Relaxed structures: P63/mmc V2AlC(0001) on Fm-3m TiN(100)

6 cells of V2AlC(0001) on 5 of TiN(100), with [11-20] along [011]; the film is strained by +3.9% and +0.0% in the plane and −1.2% along its normal. The learned potential PET-MAD placed the film on the substrate, for up to three pairs of terminations. DFT then relaxed up to 6 Å on each side of the interface, with the rest of the substrate held and the rest of the film rigid, and the same atoms of each slab alone.

The interface (12 Al, 12 C, 30 N, 30 Ti and 24 V atoms), relaxed in r2SCAN+rVV10:
108
Lattice="2.9929 0 0 0 14.9645 0 0 0 38.4" pbc="T T F"
N 0.001 0 7.412
N 0.001 2.993 7.412
N 0.001 5.985 7.412
N 0.001 8.978 7.412
N 0.001 11.971 7.412
Ti 1.496 1.494 7.595
Ti 1.496 4.487 7.595
Ti 1.496 7.48 7.595
Ti 1.496 10.473 7.595
Ti 1.496 13.466 7.595
N 1.496 1.495 9.575
Ti 2.991 2.991 9.596
N 1.496 4.488 9.575
Ti 2.991 5.984 9.596
N 1.496 7.48 9.575
Ti 2.991 8.977 9.596
N 1.496 10.473 9.575
Ti 2.991 11.969 9.596
N 1.496 13.466 9.575
Ti 2.991 14.962 9.596
N 2.992 -0.001 11.705
Ti 1.494 1.496 11.676
N 2.992 2.992 11.705
Ti 1.494 4.489 11.676
N 2.992 5.984 11.705
Ti 1.494 7.482 11.676
N 2.992 8.977 11.705
Ti 1.494 10.475 11.676
N 2.992 11.97 11.705
Ti 1.494 13.468 11.676
N 1.495 1.486 13.826
Ti 2.991 2.985 13.823
N 1.495 4.482 13.775
Ti 2.992 5.978 13.794
N 1.495 7.483 13.771
Ti 2.991 8.987 13.792
N 1.495 10.48 13.778
Ti 2.991 11.983 13.827
N 1.495 13.478 13.831
Ti 2.992 14.957 13.868
N 2.992 5.989 15.844
N 2.992 8.971 15.845
Ti 1.495 1.481 15.933
N 2.992 2.985 15.898
Ti 1.495 4.491 15.877
Ti 1.495 7.485 15.864
Ti 1.495 10.461 15.879
N 2.992 11.978 15.899
N 2.992 0.001 15.979
Ti 1.495 13.489 15.977
Ti 2.992 5.997 17.839
Ti 2.992 3.14 17.921
Ti 2.992 8.963 17.859
Ti 2.992 11.835 17.918
N 1.496 4.569 18.019
N 1.496 10.389 18.016
Ti 2.992 14.941 18.06
N 1.496 7.472 18.213
N 1.496 13.428 18.443
N 1.497 1.555 18.637
V 0.001 7.5 20.049
V 1.497 10.127 20.05
V 1.497 4.835 20.053
V 0.001 2.248 20.194
V 0.002 12.687 20.222
V 1.498 14.955 20.229
C 0.001 5.755 21.119
C 1.498 8.357 21.116
C 1.498 3.241 21.216
C 0.001 10.868 21.199
C 0.001 0.767 21.402
C 1.498 13.31 21.387
V 1.498 6.609 22.208
V 0.001 9.138 22.235
V 0.001 4.107 22.276
V 1.498 1.645 22.428
V 1.498 11.614 22.352
V 0.001 14.105 22.451
Al 0.001 2.441 24.476
Al 1.498 4.935 24.476
Al 0.001 7.429 24.476
Al 1.498 9.923 24.476
Al 0.001 12.418 24.476
Al 1.498 14.912 24.476
V 1.499 1.624 26.609
V 0.003 4.118 26.609
V 1.499 6.612 26.609
V 0.003 9.106 26.609
V 1.499 11.6 26.609
V 0.003 14.094 26.609
C 0.004 0.799 27.716
C 1.5 3.293 27.716
C 0.004 5.787 27.716
C 1.5 8.281 27.716
C 0.004 10.775 27.716
C 1.5 13.269 27.716
V 0.004 2.467 28.815
V 1.501 4.961 28.815
V 0.004 7.455 28.815
V 1.501 9.949 28.815
V 0.004 12.443 28.815
V 1.501 14.938 28.815
Al 1.505 1.652 31.001
Al 0.009 4.146 31.001
Al 1.505 6.64 31.001
Al 0.009 9.134 31.001
Al 1.505 11.628 31.001
Al 0.009 14.122 31.001

The strained slab of P63/mmc V2AlC(0001) alone (12 Al, 12 C and 24 V atoms), relaxed in r2SCAN+rVV10:
48
Lattice="2.9929 0 0 0 14.9645 0 0 0 24" pbc="T T F"
V 0.005 2.492 6.587
V 1.502 4.986 6.587
V 0.005 7.48 6.587
V 1.502 9.974 6.587
V 0.005 12.468 6.587
V 1.502 14.962 6.587
C 0.005 0.814 7.594
C 1.502 3.308 7.594
C 0.005 5.802 7.594
C 1.502 8.296 7.594
C 0.005 10.79 7.594
C 1.502 13.284 7.594
V 1.502 1.639 8.726
V 0.005 4.133 8.726
V 1.502 6.627 8.726
V 0.005 9.121 8.726
V 1.502 11.615 8.726
V 0.005 14.109 8.726
Al 0.005 2.45 10.875
Al 1.501 4.944 10.875
Al 0.005 7.438 10.875
Al 1.501 9.932 10.875
Al 0.005 12.426 10.875
Al 1.501 14.92 10.875
V 1.503 1.633 13.009
V 0.006 4.127 13.009
V 1.503 6.621 13.009
V 0.006 9.115 13.009
V 1.503 11.609 13.009
V 0.006 14.103 13.009
C 0.008 0.808 14.115
C 1.504 3.302 14.115
C 0.008 5.796 14.115
C 1.504 8.29 14.115
C 0.008 10.784 14.115
C 1.504 13.278 14.115
V 0.008 2.476 15.215
V 1.505 4.97 15.215
V 0.008 7.464 15.215
V 1.505 9.958 15.215
V 0.008 12.452 15.215
V 1.505 14.946 15.215
Al 1.509 1.661 17.4
Al 0.012 4.155 17.4
Al 1.509 6.649 17.4
Al 0.012 9.143 17.4
Al 1.509 11.637 17.4
Al 0.012 14.131 17.4
